Relaxed surfaces of LaScN2 (R-3m)

Miller indices refer to the conventional cell with roughly a = 3.5 Å, c = 16.5 Å. A slab's termination, or an adsorbate's site, needn't be the most stable one. Unless it was free, the lattice is the bulk crystal's, which may come from another functional.

A (10-14) slab (6 La, 12 N and 6 Sc atoms), relaxed in r2SCAN:
24
Lattice="3.4537 0 0 0 6.9795 0 0 0 28.1116" pbc="T T F"
La 1.727 1.742 7.588
N 0 3.552 7.897
Sc 1.727 5.262 8.047
N 0 6.757 7.956
N 1.727 1.585 10.031
Sc 0 -0.001 10.051
N 1.727 5.406 10.147
La 0 3.341 10.308
La 1.727 5.373 12.681
N 0 0.17 12.842
Sc 1.727 1.779 13.028
N 0 3.32 12.955
Sc 0 3.491 15.083
N 1.727 1.95 15.157
N 1.727 5.1 15.27
La 0 6.877 15.43
La 1.727 1.93 17.803
N 0 6.844 17.965
N 0 3.685 18.081
Sc 1.727 5.271 18.061
Sc 0 0.008 20.064
N 1.727 1.718 20.215
N 1.727 5.493 20.156
La 0 3.529 20.524
